Relaxed structures: P63mc CdS(10-10) on P4/nmm ThOSe(001)

3 cells of CdS(10-10) on 5 of ThOSe(001), with [1-210] along [100]; the film is strained by −0.7% and −2.9% in the plane and +2.3% along its normal. The learned potential PET-MAD placed the film on the substrate, for up to three pairs of terminations. DFT then relaxed up to 6 Å on each side of the interface, with the rest of the substrate held and the rest of the film rigid, and the same atoms of each slab alone.

The interface (36 Cd, 40 O, 36 S, 40 Se and 40 Th atoms), relaxed in r2SCAN+rVV10:
192
Lattice="4.0301 0 0 0 20.1503 0 0 0 61.44" pbc="T T F"
Se 2.012 0.003 6.599
Se 2.012 4.033 6.599
Se 2.012 8.063 6.599
Se 2.012 12.093 6.599
Se 2.012 16.123 6.599
Th 0 2.014 7.883
Th 0 6.044 7.883
Th 0 10.074 7.883
Th 0 14.104 7.883
Th 0 18.134 7.883
O 0.004 -0.001 9.177
O 2.018 2.016 9.178
O 0.004 4.029 9.177
O 2.018 6.046 9.178
O 0.004 8.059 9.177
O 2.018 10.076 9.178
O 0.004 12.089 9.177
O 2.018 14.106 9.178
O 0.004 16.12 9.177
O 2.018 18.136 9.178
Th 2.015 0.001 10.5
Th 2.015 4.031 10.5
Th 2.015 8.062 10.5
Th 2.015 12.092 10.5
Th 2.015 16.122 10.5
Se 0 2.015 11.707
Se 0 6.045 11.707
Se 0 10.075 11.707
Se 0 14.105 11.707
Se 0 18.135 11.707
Se 2.015 0 13.649
Se 2.015 4.03 13.649
Se 2.015 8.06 13.649
Se 2.015 12.09 13.649
Se 2.015 16.12 13.649
Th 0 2.015 14.873
Th 0 6.045 14.873
Th 0 10.075 14.873
Th 0 14.105 14.873
Th 0 18.135 14.873
O 0 0 16.199
O 2.015 2.015 16.199
O 0 4.03 16.199
O 2.015 6.045 16.199
O 0 8.06 16.199
O 2.015 10.075 16.199
O 0 12.09 16.199
O 2.015 14.105 16.199
O 0 16.12 16.199
O 2.015 18.135 16.199
Th 2.015 0 17.525
Th 2.015 4.03 17.525
Th 2.015 8.06 17.525
Th 2.015 12.09 17.525
Th 2.015 16.12 17.525
Se 0 2.015 18.749
Se 0 6.045 18.749
Se 0 10.075 18.749
Se 0 14.105 18.749
Se 0 18.135 18.749
Se 2.015 0 20.691
Se 2.015 4.03 20.691
Se 2.015 8.06 20.691
Se 2.015 12.09 20.691
Se 2.015 16.12 20.691
Th 0 2.015 21.915
Th 0 6.045 21.915
Th 0 10.075 21.915
Th 0 14.105 21.915
Th 0 18.135 21.915
O 0 0 23.241
O 2.015 2.015 23.241
O 0 4.03 23.241
O 2.015 6.045 23.241
O 0 8.06 23.241
O 2.015 10.075 23.241
O 0 12.09 23.241
O 2.015 14.105 23.241
O 0 16.12 23.241
O 2.015 18.135 23.241
Th 2.015 0 24.567
Th 2.015 4.03 24.567
Th 2.015 8.06 24.567
Th 2.015 12.09 24.567
Th 2.015 16.12 24.567
Se 0 2.015 25.791
Se 0 6.045 25.791
Se 0 10.075 25.791
Se 0 14.105 25.791
Se 0 18.135 25.791
Se 2.015 0 27.733
Se 2.015 4.03 27.733
Se 2.015 8.06 27.733
Se 2.015 12.09 27.733
Se 2.015 16.12 27.733
Th 4.029 1.995 28.933
Th 0 6.08 28.932
Th 0.001 10.039 28.928
Th 4.03 14.121 28.924
Th 4.025 18.141 29.052
O 2.015 1.985 30.225
O 0 4.071 30.159
O 2.016 10.026 30.243
O 0.001 12.066 30.156
O 2.015 14.135 30.245
O 2.014 6.094 30.271
O 0 8.054 30.326
O 4.025 16.116 30.367
O 2.002 18.122 30.385
O 4.025 20.135 30.367
Th 2.015 4.053 31.449
Th 2.017 12.05 31.448
Th 2.012 0.087 31.702
Th 2.016 8.079 31.678
Th 2.012 16.054 31.671
Se 0.004 2.204 32.714
Se 0.001 10.165 32.829
Se 0.006 13.898 32.785
Se 4.027 5.934 32.878
Se 3.992 18.103 33.015
S 2.026 0.819 34.883
S 2.03 8.064 34.908
S 2.042 15.246 35.066
Cd 2.072 5.639 35.415
Cd 2.258 18.556 35.361
Cd 2.075 12.814 35.49
Cd 0.013 1.774 36.065
Cd 0.016 8.901 36.159
S 0.055 11.516 36.29
S 0.054 4.418 36.351
Cd 0.025 15.606 36.509
S 0.232 18.066 36.726
S 0.036 1.381 38.647
S 0.038 7.996 38.609
Cd 0.04 5.412 38.722
Cd 0.04 12.081 38.762
S 0.038 14.605 38.798
Cd 0.033 19.072 38.983
Cd 2.056 2.056 40.004
S 2.055 4.603 40.034
Cd 2.056 8.773 40.004
S 2.055 11.32 40.034
Cd 2.056 15.49 40.004
S 2.055 18.036 40.034
S 2.057 1.241 42.399
Cd 2.056 5.413 42.429
S 2.057 7.958 42.399
Cd 2.056 12.13 42.429
S 2.057 14.674 42.399
Cd 2.056 18.847 42.429
Cd 0.041 2.056 43.679
S 0.04 4.603 43.71
Cd 0.041 8.773 43.679
S 0.04 11.32 43.71
Cd 0.041 15.49 43.679
S 0.04 18.036 43.71
S 0.042 1.241 46.075
Cd 0.041 5.413 46.105
S 0.042 7.958 46.075
Cd 0.041 12.13 46.105
S 0.042 14.674 46.075
Cd 0.041 18.847 46.105
Cd 2.056 2.056 47.355
S 2.055 4.603 47.386
Cd 2.056 8.773 47.355
S 2.055 11.32 47.386
Cd 2.056 15.49 47.355
S 2.055 18.036 47.386
S 2.057 1.241 49.75
Cd 2.056 5.413 49.78
S 2.057 7.958 49.75
Cd 2.056 12.13 49.78
S 2.057 14.674 49.75
Cd 2.056 18.847 49.78
Cd 0.042 2.13 50.952
Cd 0.042 8.847 50.952
Cd 0.042 15.563 50.952
S 0.041 4.656 51.102
S 0.041 11.373 51.102
S 0.041 18.09 51.102
S 0.043 1.311 53.364
S 0.043 8.028 53.364
S 0.043 14.745 53.364
Cd 0.045 5.46 53.572
Cd 0.045 12.177 53.572
Cd 0.045 18.893 53.572
Cd 2.057 2.562 54.082
Cd 2.057 9.279 54.082
Cd 2.057 15.995 54.082
S 2.059 4.813 54.903
S 2.059 11.53 54.903
S 2.059 18.247 54.903

The strained slab of P63mc CdS(10-10) alone (36 Cd and 36 S atoms), relaxed in r2SCAN+rVV10:
72
Lattice="4.0301 0 0 0 20.1503 0 0 0 33.6" pbc="T T F"
S 2.05 1.438 6.793
S 2.051 8.152 6.792
S 2.05 14.871 6.793
Cd 2.049 5.901 7.609
Cd 2.047 12.619 7.61
Cd 2.046 19.336 7.61
Cd 0.034 2.083 8.119
Cd 0.036 8.799 8.118
Cd 0.035 15.517 8.12
S 0.034 4.649 8.33
S 0.033 11.365 8.33
S 0.031 18.083 8.33
S 0.032 1.276 10.586
S 0.033 7.994 10.586
S 0.033 14.71 10.587
Cd 0.032 5.468 10.739
Cd 0.031 12.186 10.739
Cd 0.031 18.902 10.739
Cd 2.047 2.033 11.909
S 2.047 4.58 11.94
Cd 2.047 8.75 11.909
S 2.047 11.297 11.94
Cd 2.047 15.467 11.909
S 2.047 18.014 11.94
S 2.048 1.218 14.305
Cd 2.047 5.391 14.335
S 2.048 7.935 14.305
Cd 2.047 12.107 14.335
S 2.048 14.652 14.305
Cd 2.047 18.824 14.335
Cd 0.032 2.033 15.585
S 0.032 4.58 15.616
Cd 0.032 8.75 15.585
S 0.032 11.297 15.616
Cd 0.032 15.467 15.585
S 0.032 18.014 15.616
S 0.033 1.218 17.98
Cd 0.032 5.391 18.011
S 0.033 7.935 17.98
Cd 0.032 12.107 18.011
S 0.033 14.652 17.98
Cd 0.032 18.824 18.011
Cd 2.047 2.033 19.261
S 2.047 4.58 19.292
Cd 2.047 8.75 19.261
S 2.047 11.297 19.292
Cd 2.047 15.467 19.261
S 2.047 18.014 19.292
S 2.048 1.218 21.656
Cd 2.047 5.391 21.686
S 2.048 7.935 21.656
Cd 2.047 12.107 21.686
S 2.048 14.652 21.656
Cd 2.047 18.824 21.686
Cd 0.033 2.107 22.858
Cd 0.033 8.824 22.858
Cd 0.033 15.54 22.858
S 0.032 4.634 23.008
S 0.032 11.35 23.008
S 0.032 18.067 23.008
S 0.034 1.288 25.27
S 0.034 8.005 25.27
S 0.034 14.722 25.27
Cd 0.036 5.437 25.477
Cd 0.036 12.154 25.477
Cd 0.036 18.871 25.477
Cd 2.048 2.539 25.988
Cd 2.048 9.256 25.988
Cd 2.048 15.973 25.988
S 2.051 4.791 26.808
S 2.051 11.507 26.808
S 2.051 18.224 26.808
